Relaxed point defects in CuHg2BS4 (Pmn21)

Each is one defect in a periodic cell, named by the atoms that it adds and removes. Nearby atoms may have rearranged, and its site needn't be the most stable one. Unless it was free, the lattice is the bulk crystal's, which may come from another functional.

One S vacancy (B8Cu8Hg16S31, charge +2), loosely relaxed in r2SCAN:
63
Lattice="7.3502 6.6786 -6.3002 7.3502 -6.6786 -6.3002 -7.3502 6.6786 -6.3002" pbc="T T T"
S 7.5 5.664 -16.923
Hg 5.529 4.581 -15.606
Hg 9.349 4.527 -15.542
S 3.638 7.662 -13.788
S 1.696 4.648 -13.059
S 5.72 4.59 -13.07
S 9.038 4.615 -13.053
S 1.699 11.318 -13.072
Hg 1.478 2.247 -12.984
B 0.001 5.529 -12.599
B 7.369 5.49 -12.565
Cu 3.745 5.737 -12.573
Hg 5.543 2.093 -12.502
Hg 9.119 2.108 -12.463
Hg 1.784 8.836 -12.454
B 0.037 12.165 -12.545
S -0.099 5.626 -10.676
S 7.342 -1.012 -10.615
S 7.361 5.661 -10.641
S 11.056 -0.536 -10.3
S 3.662 -0.443 -10.334
S 3.72 6.109 -10.306
S 5.468 2.091 -9.953
S -2.107 2.111 -9.931
S 9.349 2.066 -9.937
S -1.992 8.749 -9.898
S 2.054 8.728 -9.939
Hg 5.48 -2.195 -9.366
Cu 7.427 0.935 -9.423
B 10.98 1.175 -9.418
Cu 0.024 7.567 -9.436
B -3.65 7.843 -9.416
B 3.705 7.834 -9.433
Hg 9.303 -2.093 -9.35
Cu -0.568 0.624 -9.349
B 4.24 0.918 -9.283
Hg 9.245 4.569 -9.295
Hg -1.987 4.605 -9.219
Hg 5.506 4.654 -9.173
Hg 1.777 5.073 -9.137
S 3.71 1.029 -7.548
S -3.73 7.713 -7.485
S 3.664 7.655 -7.498
S -0.006 0.515 -7.183
S 7.386 0.555 -7.153
S 0.003 7.199 -7.14
S 5.699 -2.033 -6.836
S 1.664 4.591 -6.76
S -1.645 4.596 -6.743
S 5.733 4.558 -6.698
Cu 3.706 -0.893 -6.287
Cu 3.731 5.732 -6.263
Cu -3.622 5.769 -6.311
Hg -1.845 2.092 -6.185
Hg 1.624 2.091 -6.168
B 0.004 5.499 -6.24
Hg 5.425 -4.481 -6.134
Hg 5.568 2.018 -6.089
S 3.667 -0.529 -4.014
S -2.006 2.033 -3.655
S 2.043 2.07 -3.666
Cu 0.019 0.933 -3.156
S -0.143 0.494 -0.854

One S vacancy (B8Cu8Hg16S31, charge -2), loosely relaxed in r2SCAN:
63
Lattice="7.3502 6.6786 -6.3002 7.3502 -6.6786 -6.3002 -7.3502 6.6786 -6.3002" pbc="T T T"
S 7.308 5.548 -16.979
Hg 5.324 4.593 -15.561
Hg 9.28 4.715 -15.533
S 3.642 7.683 -13.836
S 5.674 4.595 -13.064
S 1.673 11.325 -13.101
S 1.61 4.501 -13.047
S 8.992 4.663 -13.035
Cu 3.56 5.71 -12.684
B 7.309 5.527 -12.57
Hg 5.336 1.948 -12.474
Hg 9.164 2.112 -12.489
B 0.064 5.537 -12.529
Hg 1.781 8.836 -12.431
Hg 1.209 1.991 -11.138
S 7.365 -1.038 -10.632
S 0.259 5.644 -10.619
S 7.253 5.631 -10.637
S 3.549 6.39 -10.471
S 3.707 -0.497 -10.347
S 10.942 -0.536 -10.346
S -2.146 2.114 -10.002
S 9.336 2.106 -9.959
S 5.591 1.987 -9.947
S -2.011 8.74 -9.926
S 2.018 8.911 -9.919
B 10.962 1.188 -9.467
B 3.662 7.969 -9.524
Cu -0.464 0.691 -9.444
Cu 7.513 0.864 -9.383
Hg 2.625 3.617 -9.371
Hg -1.592 4.65 -9.351
Cu 0.003 7.572 -9.449
B -3.662 7.834 -9.421
Hg 5.572 -2.18 -9.253
B 4.335 0.853 -9.291
Hg 9.229 4.658 -9.318
Hg 5.13 4.803 -9.293
Hg 9.204 -2.206 -9.204
S 3.769 0.942 -7.563
S 3.703 7.758 -7.554
S -3.944 7.866 -7.522
S -0.016 0.563 -7.205
S 7.388 0.573 -7.115
S -0.014 7.277 -7.14
S 1.597 4.725 -6.917
S 5.691 4.624 -6.822
S -1.681 4.685 -6.818
S 5.711 -2.027 -6.735
Cu 3.61 5.791 -6.353
Cu -3.62 5.927 -6.359
Hg 5.708 -4.591 -6.257
Hg 1.617 2.325 -6.277
B -0.003 5.548 -6.271
B 7.335 5.538 -6.343
Cu 3.727 -0.906 -6.225
Hg -1.855 2.166 -6.239
Hg 5.57 2.15 -6.156
S 3.737 -0.576 -3.957
S 2.039 2.029 -3.768
S -1.982 2.116 -3.695
Cu 0.04 0.909 -3.164
S 0.107 0.542 -0.887

One S vacancy (B8Cu8Hg16S31, charge +1, atomic moments summing to 0.7 μB), loosely relaxed in r2SCAN:
63
Lattice="7.3502 6.6786 -6.3002 7.3502 -6.6786 -6.3002 -7.3502 6.6786 -6.3002" pbc="T T T"
S 7.487 5.644 -16.924
Hg 5.528 4.562 -15.614
Hg 9.391 4.557 -15.517
S 3.668 7.713 -13.788
S 5.678 4.586 -13.087
S 1.668 11.293 -13.09
Hg 1.548 2.234 -12.972
S 9.001 4.58 -13.042
S 1.685 4.677 -13.049
B 7.323 5.474 -12.592
Cu 3.726 5.778 -12.605
Hg 5.546 2.126 -12.483
Hg 9.115 2.074 -12.471
B 0.019 12.162 -12.545
Hg 1.784 8.82 -12.448
S -0.142 5.667 -10.683
S 7.328 5.67 -10.656
S 7.384 -0.999 -10.627
S 3.673 -0.468 -10.361
S 11.069 -0.521 -10.308
S 3.72 6.131 -10.333
S 9.368 2.078 -9.952
S -2.101 2.123 -9.949
S 5.5 2.09 -9.936
S 2.039 8.741 -9.937
S -2.043 8.756 -9.892
Hg 5.52 -2.196 -9.404
Hg 9.362 -2.095 -9.358
Cu -0.602 0.595 -9.353
Cu 7.46 0.936 -9.42
B 10.99 1.185 -9.419
Cu -0.01 7.61 -9.444
B 3.696 7.848 -9.444
B 4.306 0.868 -9.301
Hg 9.199 4.574 -9.312
B -3.693 7.849 -9.342
Hg -2.039 4.63 -9.207
Hg 5.478 4.656 -9.171
Hg 1.74 5.123 -9.161
S 3.758 0.932 -7.595
S 3.683 7.677 -7.509
S -3.688 7.62 -7.422
S -0.009 0.458 -7.222
S 7.371 0.57 -7.153
S -0.034 7.241 -7.145
S 5.695 -2.021 -6.868
S 1.665 4.665 -6.776
S -1.614 4.574 -6.741
S 5.712 4.554 -6.694
B 7.341 -1.131 -6.298
Cu 3.678 -0.945 -6.279
B 0.02 5.538 -6.263
Cu -3.613 5.664 -6.303
Cu 3.704 5.749 -6.275
Hg 5.451 -4.461 -6.158
Hg -1.682 2.05 -6.194
Hg 5.486 2.009 -6.096
Hg 1.773 2.087 -6.093
S 3.623 -0.506 -4
S -2.008 2.029 -3.664
S 1.998 2.093 -3.463
Cu -0.005 0.928 -3.145
S -0.134 0.493 -0.834

One S vacancy (B8Cu8Hg16S31, charge -1, atomic moments summing to 0.7 μB), relaxed in r2SCAN:
63
Lattice="7.3502 6.6786 -6.3002 7.3502 -6.6786 -6.3002 -7.3502 6.6786 -6.3002" pbc="T T T"
S 7.35 5.536 -16.958
Hg 5.344 4.598 -15.562
Hg 9.33 4.632 -15.555
S 3.655 7.666 -13.829
S 5.693 4.601 -13.068
S 9.017 4.662 -13.057
S 1.682 11.322 -13.096
S 1.594 4.51 -13.048
B 0.045 5.546 -12.57
B 7.334 5.529 -12.577
Cu 3.575 5.699 -12.649
Hg 5.402 1.993 -12.545
Hg 9.167 2.131 -12.491
Hg 1.781 8.832 -12.473
Hg 1.415 1.862 -11.177
S 7.345 -0.998 -10.65
S 7.283 5.645 -10.647
S 0.166 5.685 -10.649
S 3.565 6.234 -10.388
S 3.718 -0.476 -10.347
S 10.963 -0.533 -10.334
S -2.105 2.111 -10.003
S 5.504 2.086 -9.971
S 9.363 2.119 -9.962
S -2.013 8.757 -9.92
S 2.041 8.825 -9.944
Cu -0.432 0.686 -9.459
B 10.985 1.188 -9.461
Cu 0.005 7.607 -9.454
B 3.672 7.883 -9.473
Cu 7.471 0.941 -9.441
Hg 2.15 3.881 -9.415
Hg -1.691 4.653 -9.368
B -3.666 7.852 -9.412
Hg 5.573 -2.221 -9.302
B 4.275 0.911 -9.3
Hg 5.194 4.725 -9.272
Hg 9.233 4.663 -9.311
Hg 9.199 -2.127 -9.198
S 3.722 1.015 -7.576
S 3.71 7.718 -7.527
S -3.913 7.857 -7.511
S -0.015 0.559 -7.212
S 7.367 0.583 -7.159
S 0.019 7.259 -7.157
S 5.688 -2.011 -6.778
S 5.7 4.607 -6.804
S -1.659 4.672 -6.829
S 1.649 4.669 -6.844
Cu -3.587 5.928 -6.365
Hg 5.706 -4.549 -6.27
Cu 3.721 -0.869 -6.254
B 0.013 5.541 -6.288
B 7.346 5.526 -6.323
Cu 3.655 5.761 -6.317
Hg -1.867 2.165 -6.227
Hg 1.587 2.24 -6.182
Hg 5.576 2.106 -6.129
S 3.714 -0.544 -3.98
S -1.989 2.042 -3.688
S 2.031 2.063 -3.708
Cu 0.064 0.89 -3.105
S 0.125 0.558 -0.823

One S vacancy (B8Cu8Hg16S31, charge -3, atomic moments summing to 0.7 μB), loosely relaxed in r2SCAN:
63
Lattice="7.3502 6.6786 -6.3002 7.3502 -6.6786 -6.3002 -7.3502 6.6786 -6.3002" pbc="T T T"
S 7.333 5.546 -16.973
Hg 5.333 4.585 -15.595
Hg 9.33 4.727 -15.499
S 3.686 7.717 -13.802
S 5.619 4.605 -13.08
S 1.652 11.31 -13.116
S 1.623 4.527 -13.028
S 8.948 4.628 -13.014
B 7.261 5.506 -12.581
Cu 3.556 5.753 -12.621
Hg 5.281 2.062 -12.505
Hg 9.154 2.077 -12.455
B 0.068 5.554 -12.517
Hg 1.815 8.83 -12.426
Hg 1.184 2.03 -11.159
S 7.393 -1.022 -10.633
S 7.176 5.603 -10.637
S 0.236 5.658 -10.604
S 3.709 -0.519 -10.398
S 3.497 6.369 -10.413
S 10.929 -0.532 -10.308
S 5.616 1.968 -9.969
S -2.144 2.102 -10.01
S 9.347 2.109 -9.932
S -2.048 8.74 -9.937
S 2.012 8.917 -9.914
Cu -0.008 7.604 -9.45
B 3.652 7.971 -9.514
Cu -0.474 0.674 -9.438
Cu 7.523 0.862 -9.364
B 10.967 1.19 -9.432
Hg -1.604 4.607 -9.356
B -3.71 7.834 -9.407
Hg 5.597 -2.191 -9.299
B 4.422 0.774 -9.321
Hg 5.042 4.714 -9.272
Hg 9.175 4.687 -9.333
Hg 9.2 -2.293 -9.203
Hg 2.573 3.466 -9.229
S 3.889 0.796 -7.606
S -3.982 7.831 -7.513
S 3.721 7.816 -7.542
S -0.009 0.504 -7.216
S 7.399 0.586 -7.098
S -0.095 7.38 -7.13
S 1.578 4.95 -6.979
S 5.731 -2.03 -6.753
S 5.658 4.64 -6.787
S -1.664 4.702 -6.822
Hg 1.856 2.414 -6.424
Cu -3.592 5.919 -6.385
Hg 5.755 -4.558 -6.29
Hg -1.668 2.166 -6.256
B 7.324 5.522 -6.337
B -0.008 5.646 -6.287
Cu 3.591 5.867 -6.313
Cu 3.711 -0.99 -6.211
Hg 5.522 2.161 -6.18
S 3.716 -0.584 -3.95
S 2.011 2.007 -3.777
S -1.989 2.1 -3.705
Cu 0.057 0.885 -3.19
S 0.107 0.519 -0.894

One Cu vacancy (B8Cu7Hg16S32, charge -1), relaxed in r2SCAN:
63
Lattice="7.3502 6.6786 -6.3002 7.3502 -6.6786 -6.3002 -7.3502 6.6786 -6.3002" pbc="T T T"
S 7.35 5.864 -16.994
Hg 5.582 4.691 -15.623
Hg 9.12 4.69 -15.626
S 3.636 7.695 -13.787
S 1.652 4.577 -13.06
S 5.699 4.611 -13.082
S 9 4.611 -13.086
S 1.648 11.284 -13.082
B 0.002 5.491 -12.557
Cu 3.67 5.741 -12.599
B 0 12.197 -12.571
Hg 5.568 2.11 -12.476
Hg 9.133 2.112 -12.472
B 7.351 5.534 -12.542
Hg 1.766 2.032 -12.357
Hg 1.778 8.777 -12.419
S 7.351 -1.052 -10.639
S 0.003 5.653 -10.619
S 7.35 5.655 -10.616
S 3.71 -0.54 -10.305
S 10.991 -0.541 -10.302
S 3.666 6.153 -10.31
S -2.103 2.053 -9.897
S 2.103 2.053 -9.898
S 5.401 2.052 -9.933
S 9.299 2.054 -9.93
S -2.02 8.787 -9.908
S 2.019 8.787 -9.907
Cu 7.35 0.897 -9.436
B 3.74 1.186 -9.434
B 10.961 1.186 -9.432
Cu -0.001 7.618 -9.448
B -3.671 7.859 -9.423
B 3.673 7.86 -9.423
Hg 5.434 -2.13 -9.277
Hg 9.269 -2.129 -9.279
Hg -1.919 4.512 -9.327
Hg 1.926 4.515 -9.331
Hg 5.428 4.56 -9.302
Hg 9.275 4.564 -9.303
S 3.712 1.016 -7.489
S -3.686 7.685 -7.493
S 3.684 7.687 -7.493
S 0.003 0.487 -7.208
S 0.001 7.207 -7.153
S 7.353 0.52 -7.139
S 5.699 -2.1 -6.758
S -1.656 4.594 -6.784
S 1.656 4.595 -6.788
S 5.701 4.605 -6.78
Cu 3.678 -0.938 -6.299
B 0 5.494 -6.273
Cu -3.671 5.735 -6.292
Cu 3.67 5.736 -6.291
Hg -1.714 2.064 -6.212
Hg 1.715 2.068 -6.213
Hg 5.583 -4.65 -6.059
Hg 5.576 2.095 -6.119
S 3.688 -0.527 -4.009
S -2.024 2.064 -3.662
S 2.026 2.065 -3.661
Cu 0.001 0.942 -3.157
S 0.002 0.551 -0.891

One Hg vacancy (B8Cu8Hg15S32, charge -2), loosely relaxed in r2SCAN:
63
Lattice="7.3502 6.6786 -6.3002 7.3502 -6.6786 -6.3002 -7.3502 6.6786 -6.3002" pbc="T T T"
S 7.316 5.648 -16.948
B 3.69 7.839 -15.738
Hg 5.425 4.59 -15.562
Hg 9.232 4.607 -15.613
S 3.698 7.682 -13.798
S 5.682 4.616 -13.056
S 8.986 4.607 -13.088
S 1.661 11.26 -13.074
S 1.592 4.502 -12.978
B 0.04 5.527 -12.566
B 7.335 5.529 -12.578
Cu 3.547 5.727 -12.595
Hg 5.288 2.028 -12.462
Hg 9.145 2.081 -12.473
Hg 1.793 8.766 -12.451
S 7.381 -1.036 -10.644
S 0.019 5.71 -10.619
S 7.35 5.689 -10.641
S 3.698 -0.558 -10.29
S 10.991 -0.556 -10.306
S 3.639 6.146 -10.289
S 2.079 1.991 -10.165
S -2.007 2.052 -9.968
S 5.341 2.058 -9.93
S 9.386 2.073 -9.942
S -2.023 8.743 -9.904
S 2.039 8.76 -9.918
Cu 0.109 0.963 -9.504
Cu 7.357 0.92 -9.45
B 3.641 1.185 -9.428
Hg 1.878 4.333 -9.449
Cu 0.006 7.639 -9.408
B -3.674 7.838 -9.376
B 3.686 7.844 -9.397
Hg 5.467 -2.108 -9.272
Hg -1.876 4.535 -9.339
Hg 5.416 4.576 -9.345
Hg 9.257 4.589 -9.292
Hg 9.217 -2.118 -9.125
S 3.671 1.001 -7.494
S 3.757 7.747 -7.466
S -3.908 7.803 -7.488
S 0.016 0.555 -7.182
S 7.339 0.565 -7.149
S -0.046 7.269 -7.121
S 1.643 4.656 -6.854
S 5.692 4.627 -6.81
S -1.67 4.656 -6.791
S 5.696 -2.057 -6.747
Cu 3.667 -0.942 -6.29
B 0.003 5.541 -6.287
B 7.352 5.524 -6.302
Cu 3.654 5.775 -6.302
Cu -3.675 5.87 -6.299
Hg 5.929 -4.578 -6.21
Hg -1.744 2.133 -6.17
Hg 1.808 2.165 -6.173
Hg 5.555 2.136 -6.138
S 3.686 -0.545 -3.996
S 2.029 2.073 -3.678
S -2.002 2.058 -3.64
Cu 0.017 0.921 -3.055
S 0.213 0.537 -0.802

One B vacancy (B7Cu8Hg16S32, charge -3), loosely relaxed in r2SCAN:
63
Lattice="7.3502 6.6786 -6.3002 7.3502 -6.6786 -6.3002 -7.3502 6.6786 -6.3002" pbc="T T T"
S 7.35 5.659 -16.942
Hg 5.391 4.545 -15.668
Hg 9.312 4.546 -15.67
B 3.728 7.858 -15.73
S 3.68 7.7 -13.805
S 1.877 4.616 -13.069
S 5.731 4.607 -13.129
S 8.965 4.607 -13.131
S 1.651 11.308 -13.081
B 7.348 5.502 -12.589
Cu 3.781 5.716 -12.633
B -0.001 12.225 -12.581
Hg 5.485 2.126 -12.484
Hg 9.218 2.129 -12.483
Hg 1.811 2.247 -12.52
Hg 1.632 8.72 -12.46
S 7.349 -0.958 -10.576
S -0.004 5.644 -10.592
S 7.35 5.619 -10.649
S 3.687 -0.522 -10.324
S 11.014 -0.522 -10.323
S 3.655 6.122 -10.338
S 5.268 2.107 -9.972
S 9.432 2.108 -9.974
S -1.997 2.071 -9.936
S 1.994 2.07 -9.932
S -2.027 8.728 -9.939
S 2.026 8.73 -9.937
Cu -0.002 0.939 -9.454
Cu 7.351 1.068 -9.454
B 3.688 7.812 -9.451
B 3.622 1.179 -9.43
Hg 5.381 4.595 -9.288
Hg 9.323 4.598 -9.291
Cu -0.002 7.494 -9.34
Hg 5.489 -2.084 -9.183
Hg 9.214 -2.081 -9.187
Hg -1.713 4.613 -9.23
Hg 1.716 4.616 -9.234
S 3.668 1.021 -7.505
S -3.672 7.614 -7.529
S 3.67 7.616 -7.529
S 7.346 0.629 -7.275
S -0.001 0.537 -7.163
S 0.001 7.253 -7.057
S 5.464 -2.067 -6.762
S 5.697 4.629 -6.779
S -1.648 4.599 -6.698
S 1.644 4.599 -6.699
Cu 3.562 -0.963 -6.331
Cu -3.683 5.716 -6.286
Cu 3.679 5.717 -6.286
Hg 5.546 -4.434 -6.225
Hg 5.712 2.039 -6.163
Hg -1.811 2.06 -6.152
Hg 1.81 2.063 -6.15
B -0.001 5.529 -6.189
S 3.697 -0.557 -4.037
S -2.016 2.043 -3.65
S 2.012 2.043 -3.648
B 3.661 1.133 -3.151
Cu -0.003 0.892 -3.13
S 0.001 0.585 -0.823

One B vacancy (B7Cu8Hg16S32, charge -2, atomic moments summing to 0.8 μB), loosely relaxed in r2SCAN:
63
Lattice="7.3502 6.6786 -6.3002 7.3502 -6.6786 -6.3002 -7.3502 6.6786 -6.3002" pbc="T T T"
S 7.349 5.67 -16.942
Hg 5.399 4.533 -15.69
Hg 9.302 4.534 -15.694
B 3.72 7.854 -15.725
S 3.671 7.707 -13.793
S 1.917 4.591 -13.069
S 5.737 4.603 -13.133
S 8.961 4.604 -13.135
S 1.651 11.31 -13.079
B 7.349 5.526 -12.575
Cu 3.805 5.718 -12.637
B 0 12.23 -12.58
Hg 5.494 2.112 -12.472
Hg 9.207 2.114 -12.471
Hg 1.812 2.214 -12.509
Hg 1.619 8.73 -12.476
S 7.349 -0.959 -10.575
S -0.001 5.627 -10.612
S 7.349 5.636 -10.642
S 3.688 -0.524 -10.316
S 11.013 -0.525 -10.316
S 3.657 6.127 -10.336
S 5.274 2.105 -9.968
S 9.423 2.104 -9.966
S -2.003 2.071 -9.932
S 1.999 2.073 -9.931
S -2.017 8.722 -9.944
S 2.013 8.722 -9.942
Cu -0.001 0.947 -9.457
B 3.683 7.821 -9.451
Cu 7.349 1.074 -9.447
B 3.628 1.176 -9.426
Cu -0.005 7.468 -9.35
Hg 5.388 4.593 -9.29
Hg 9.313 4.595 -9.291
Hg 5.491 -2.08 -9.203
Hg 9.211 -2.078 -9.204
Hg -1.716 4.612 -9.224
Hg 1.719 4.616 -9.23
S 3.673 1.028 -7.493
S -3.67 7.626 -7.525
S 3.669 7.628 -7.525
S 7.351 0.592 -7.277
S -0.001 0.55 -7.16
S 0 7.248 -7.06
S 5.431 -2.087 -6.768
S 5.696 4.634 -6.778
S -1.651 4.601 -6.697
S 1.647 4.603 -6.7
Cu 3.543 -0.961 -6.338
Cu -3.681 5.722 -6.288
Cu 3.677 5.724 -6.288
Hg 5.544 -4.467 -6.211
Hg 5.729 2.053 -6.18
B -0.001 5.525 -6.19
Hg -1.801 2.076 -6.142
Hg 1.798 2.08 -6.142
S 3.693 -0.551 -4.036
S -2.021 2.056 -3.642
S 2.019 2.056 -3.642
B 3.665 1.141 -3.151
Cu -0.002 0.913 -3.137
S 0.001 0.592 -0.826

One interstitial S atom (B8Cu8Hg16S33, charge -2), loosely relaxed in r2SCAN:
65
Lattice="7.3502 6.6786 -6.3002 7.3502 -6.6786 -6.3002 -7.3502 6.6786 -6.3002" pbc="T T T"
S 7.31 5.856 -16.932
S 4.844 8.73 -16.114
Hg 5.377 4.711 -15.666
Hg 9.226 4.846 -15.585
S 3.5 7.614 -13.775
S 9.012 4.619 -13.099
S 5.703 4.653 -13.136
S 1.622 4.634 -12.992
S 1.63 11.323 -13.049
Hg 5.461 2.165 -12.577
B 7.361 5.518 -12.582
Cu 3.648 5.706 -12.566
B -0.008 12.273 -12.577
Hg 9.242 2.108 -12.527
Hg 1.656 8.761 -12.429
Hg 1.748 2.059 -12.246
S -0.265 6.439 -10.94
S 7.343 -1.201 -10.672
S 7.322 5.581 -10.648
S 3.894 -0.705 -10.308
S 10.797 -0.633 -10.315
S 3.711 6.122 -10.295
S -0.005 3.305 -10.054
S 5.576 1.966 -10.035
S 9.142 2.021 -10.003
S 2.214 8.888 -9.955
S 2.544 2 -9.891
S -2.194 8.881 -9.881
Cu 7.378 0.737 -9.619
B 4.012 1.005 -9.46
Hg 1.749 4.853 -9.516
B 3.785 7.873 -9.473
Cu 0.451 1.133 -9.394
B 10.713 1.068 -9.438
Hg -1.811 4.878 -9.384
Hg 5.438 4.427 -9.259
Hg 9.254 4.493 -9.281
Hg 5.523 -2.368 -9.202
Hg 9.182 -2.269 -9.178
Cu 0.653 7.443 -9.178
S 3.84 0.924 -7.491
S -3.763 7.692 -7.509
S 3.769 7.704 -7.542
S 7.368 0.579 -7.436
S 0.04 0.552 -7.175
S 0.011 7.205 -7.082
S 1.692 4.622 -6.852
S -1.663 4.632 -6.837
S 5.742 -2.094 -6.749
S 5.714 4.62 -6.739
Hg -1.841 2.15 -6.472
Cu 3.758 -0.982 -6.265
B 7.339 -0.995 -6.349
Hg 1.882 2.173 -6.322
B 0.033 5.439 -6.277
Cu -3.677 5.744 -6.294
Cu 3.676 5.753 -6.303
Hg 5.64 2.006 -6.045
Hg 5.545 -4.695 -5.841
S 3.595 -0.524 -3.997
S -1.919 1.959 -3.802
S 1.904 2.005 -3.711
Cu -0.003 0.844 -3.138
B 3.572 1.219 -3.141
S -0.024 0.618 -0.851

One interstitial S atom (B8Cu8Hg16S33, charge -1, atomic moments summing to 0.8 μB), loosely relaxed in r2SCAN:
65
Lattice="7.3502 6.6786 -6.3002 7.3502 -6.6786 -6.3002 -7.3502 6.6786 -6.3002" pbc="T T T"
S 7.33 5.849 -16.931
S 4.946 8.689 -16.139
Hg 5.399 4.669 -15.661
Hg 9.204 4.749 -15.585
S 3.547 7.622 -13.776
S 5.698 4.635 -13.132
S 9.005 4.605 -13.091
S 1.641 11.328 -13.057
S 1.632 4.64 -13.019
Hg 5.517 2.148 -12.562
B 7.353 5.505 -12.587
Cu 3.655 5.71 -12.57
B 0.002 12.266 -12.573
Hg 9.21 2.098 -12.504
Hg 1.782 2.092 -12.357
Hg 1.714 8.79 -12.447
S -0.324 6.267 -10.906
S 7.307 5.602 -10.653
S 7.35 -1.12 -10.646
S 3.827 -0.7 -10.313
S 10.844 -0.632 -10.313
S 3.718 6.128 -10.301
S 5.502 1.971 -10.012
S 9.196 2.028 -9.974
S 0.06 3.417 -10.032
S 2.183 8.856 -9.96
S 2.487 2.034 -9.946
S -2.139 8.841 -9.906
Cu 7.358 0.823 -9.561
Cu 0.374 1.23 -9.49
B 3.777 7.867 -9.462
B 3.932 0.994 -9.449
B 10.772 1.065 -9.432
Hg 1.824 4.923 -9.361
Hg 5.512 -2.313 -9.267
Hg 5.448 4.433 -9.257
Hg 9.208 4.522 -9.289
Hg -1.941 4.764 -9.299
Cu 0.545 7.461 -9.28
Hg 9.193 -2.257 -9.221
S 3.797 0.914 -7.497
S -3.715 7.681 -7.519
S 3.75 7.712 -7.534
S 7.369 0.597 -7.355
S 0.035 0.536 -7.193
S 0.021 7.199 -7.117
S 5.737 -2.1 -6.799
S -1.648 4.613 -6.783
S 1.699 4.615 -6.787
S 5.718 4.624 -6.742
B 7.331 -1.036 -6.353
Hg -1.808 2.123 -6.382
Cu 3.747 -1.003 -6.281
Hg 1.853 2.142 -6.303
B 0.038 5.461 -6.257
Cu -3.671 5.743 -6.299
Cu 3.7 5.765 -6.307
Hg 5.61 2.022 -6.076
Hg 5.554 -4.649 -5.919
S 3.595 -0.539 -4.011
S -1.928 1.974 -3.767
S 1.935 2.002 -3.704
Cu 0.006 0.863 -3.14
B 3.607 1.201 -3.147
S -0.015 0.608 -0.854

One interstitial Cu atom (B8Cu9Hg16S32, charge +1), relaxed in r2SCAN:
65
Lattice="7.3502 6.6786 -6.3002 7.3502 -6.6786 -6.3002 -7.3502 6.6786 -6.3002" pbc="T T T"
S 7.365 5.658 -16.957
B 3.688 7.832 -15.752
Hg 5.463 4.56 -15.634
Hg 9.264 4.63 -15.545
S 3.741 7.85 -13.805
Cu 2.049 6.617 -13.163
S 1.632 11.377 -13.173
S 1.38 4.459 -13.107
S 5.805 4.595 -13.12
S 9.044 4.589 -13.043
B 7.421 5.505 -12.571
Hg 9.061 2.048 -12.47
Hg 1.824 1.94 -12.356
Hg 5.542 2.112 -12.417
Cu 4.332 6.117 -12.438
Hg 1.804 9.115 -12.277
S -0.106 5.627 -10.651
S 7.34 -1.031 -10.647
S 7.355 5.675 -10.642
S 11.004 -0.572 -10.273
S 3.665 -0.522 -10.306
S 3.671 6.143 -10.297
S -2.021 2.035 -9.958
S 9.354 2.024 -9.943
S 2.023 2.071 -9.894
S 5.326 2.075 -9.918
S -2.038 8.746 -9.92
S 1.985 8.727 -9.831
Cu -0.051 7.579 -9.456
Cu -0.006 0.917 -9.448
Cu 7.312 0.912 -9.448
B 3.68 1.176 -9.399
Hg 9.269 4.504 -9.429
Hg 1.824 4.59 -9.367
B -3.693 7.844 -9.413
B 3.662 7.829 -9.382
Hg 5.441 -2.072 -9.287
Hg 9.233 -2.148 -9.303
Hg 5.458 4.571 -9.29
Hg -1.93 4.518 -9.246
S 3.719 1.022 -7.467
S 3.637 7.629 -7.464
S -3.666 7.689 -7.482
S 0.082 0.537 -7.166
S 7.24 0.458 -7.159
S -0.068 7.197 -7.167
S 5.472 -2.117 -6.759
S 1.623 4.625 -6.826
S 5.677 4.63 -6.777
S -1.68 4.558 -6.742
B 7.122 -1.281 -6.286
B -0.038 5.497 -6.273
B 7.322 5.542 -6.283
Cu -3.679 5.74 -6.296
Cu 3.638 5.702 -6.251
Hg 5.542 -4.605 -6.172
Cu 3.606 -0.896 -6.245
Hg 1.872 2.172 -6.159
Hg 5.607 2.167 -6.128
Hg -1.541 2.074 -6.009
S 3.684 -0.538 -3.975
S -2.049 2.08 -3.555
S 2.007 2.051 -3.631
Cu -0.003 0.941 -3.147
S -0.017 0.562 -0.863

One interstitial Hg atom (B8Cu8Hg17S32, charge +2), relaxed in r2SCAN:
65
Lattice="7.3502 6.6786 -6.3002 7.3502 -6.6786 -6.3002 -7.3502 6.6786 -6.3002" pbc="T T T"
S 7.308 5.396 -16.926
Cu 6.743 7.151 -15.635
Hg 9.318 4.508 -15.5
Hg 5.327 4.509 -15.435
S 3.718 7.781 -13.786
S 1.659 5.057 -13.328
Hg 2.56 2.907 -13.25
S 1.578 11.211 -13.089
S 5.693 4.526 -12.957
S 8.99 4.571 -13.017
Cu 3.79 5.841 -12.589
B 7.34 5.473 -12.509
Hg 9.154 2.072 -12.435
Hg 1.8 8.73 -12.414
Hg 5.704 1.971 -12.324
Hg 1.122 1.238 -11.451
S 7.322 -0.972 -10.636
S -0.047 5.636 -10.65
S 7.368 5.68 -10.589
S 11.072 -0.539 -10.298
S 3.76 6.161 -10.324
S 3.624 -0.527 -10.239
S -2.083 2.057 -9.977
S 9.335 2.034 -9.921
S -2.019 8.719 -9.877
S 2.053 8.723 -9.914
Hg 9.294 -2.252 -9.757
S 5.403 2.012 -9.847
S 2.213 2.246 -9.63
Cu 0.019 7.582 -9.453
B -3.642 7.764 -9.46
Cu 7.378 0.924 -9.355
B 10.978 1.179 -9.411
Hg 5.487 4.506 -9.353
B 3.712 7.848 -9.415
Hg 5.458 -2.115 -9.339
B 3.751 1.158 -9.303
Hg 9.257 4.525 -9.296
Hg -1.852 4.515 -9.216
Hg 1.917 4.892 -9.238
S -3.66 7.578 -7.509
S 3.668 7.622 -7.487
S 3.745 0.906 -7.388
S 0.012 7.2 -7.178
S -0.071 0.464 -7.149
S 7.271 0.621 -7.092
S 5.702 -2.055 -6.819
S 5.597 4.547 -6.822
S 1.591 4.591 -6.776
S -1.723 4.634 -6.726
Hg 1.763 2.07 -6.361
B 7.29 -1.1 -6.264
B 7.239 5.364 -6.296
B -0.054 5.515 -6.26
Cu 3.638 5.689 -6.274
Hg 5.415 -4.482 -6.213
Cu 3.675 -1.041 -6.228
Cu -3.852 5.745 -6.184
Hg -1.728 2.136 -6.093
Hg 5.526 2.151 -6.051
S 3.713 -0.624 -3.978
S 2.035 1.961 -3.733
S -1.978 2.067 -3.577
Cu 0.046 0.958 -3.085
S -0.062 0.451 -0.788
